Relaxed structures: Zn0.0625Cd0.9375Se/Cd0.8125Mg0.1875Se on Zn0.125Cd0.875Se(001)

Each layer is strained to the substrate's lattice, and an alloy is one quasirandom cell.

A superlattice of the two layers (Cd41Mg5Se48Zn2), relaxed in r2SCAN:
96
Lattice="8.5659 0 0 0 8.5659 0 0 0 36.728" pbc="T T T"
Cd 4.288 4.301 0.736
Cd 8.557 4.296 0.72
Zn 8.55 8.549 0.735
Cd 4.283 8.552 0.744
Se 2.021 8.555 2.153
Se 6.533 8.563 2.174
Se 2.138 4.291 2.259
Se 6.425 4.287 2.279
Cd 2.122 2.11 3.754
Cd 6.44 2.112 3.776
Cd 2.121 6.454 3.776
Cd 6.44 6.456 3.784
Se 0.005 2.141 5.339
Se 4.275 2.135 5.308
Se 4.278 6.432 5.318
Se 0 6.424 5.35
Cd 0.001 0.003 6.886
Cd 4.281 0.003 6.878
Cd 0.001 4.279 6.894
Cd 4.282 4.281 6.886
Se 2.141 0 8.428
Se 6.424 0.001 8.426
Se 2.134 4.283 8.459
Se 6.432 4.283 8.457
Cd 2.109 2.124 9.999
Cd 6.458 2.124 9.999
Cd 2.109 6.442 9.999
Cd 6.458 6.443 9.999
Se 4.283 2.141 11.497
Se 4.283 6.425 11.5
Se 0.002 2.024 11.609
Se 0.002 6.542 11.612
Zn 0.004 0.002 13.047
Cd 4.281 0.001 13.043
Cd 0.004 4.281 13.021
Cd 4.28 4.281 13.034
Se 2.033 0.005 14.473
Se 6.535 0.002 14.462
Se 2.14 4.276 14.573
Se 6.428 4.279 14.562
Cd 2.127 2.111 16.091
Cd 6.439 2.111 16.069
Cd 2.129 6.453 16.07
Cd 6.438 6.453 16.06
Se 4.293 2.169 17.629
Se 4.288 6.392 17.611
Se 8.563 6.437 17.628
Se 8.556 2.131 17.65
Mg 4.298 4.288 19.098
Cd 4.301 8.557 19.138
Cd 8.549 4.292 19.175
Cd 8.551 8.559 19.201
Se 2.214 4.286 20.603
Se 6.349 4.344 20.657
Se 6.406 8.512 20.747
Se 2.163 8.563 20.695
Cd 2.169 2.171 22.195
Cd 6.403 2.172 22.185
Cd 2.17 6.396 22.21
Mg 6.407 6.4 22.203
Se 0.001 2.15 23.711
Se 4.343 6.364 23.733
Se 8.519 6.417 23.667
Se 4.286 2.199 23.779
Mg 4.285 4.295 25.249
Cd 4.289 8.551 25.234
Cd 8.565 8.554 25.243
Cd 8.563 4.297 25.259
Se 2.197 4.286 26.734
Se 6.367 4.283 26.739
Se 6.42 -0.001 26.804
Se 2.15 8.562 26.795
Cd 2.167 2.163 28.327
Cd 6.398 2.165 28.325
Cd 2.169 6.402 28.326
Cd 6.397 6.401 28.324
Se 8.562 2.161 29.845
Se 8.565 6.408 29.833
Se 4.287 2.211 29.93
Se 4.284 6.349 29.922
Cd 8.551 4.29 31.419
Cd 4.297 8.56 31.381
Cd 8.551 8.563 31.362
Mg 4.294 4.284 31.455
Se 2.17 4.285 32.916
Se 6.434 8.51 32.945
Se 2.132 8.563 32.898
Se 6.392 4.338 32.962
Cd 6.452 2.129 34.441
Cd 2.106 2.128 34.456
Cd 2.11 6.437 34.47
Mg 6.451 6.438 34.453
Se 4.338 6.427 35.899
Se 4.282 2.142 35.951
Se 8.51 6.535 36.005
Se 8.559 2.029 36.053
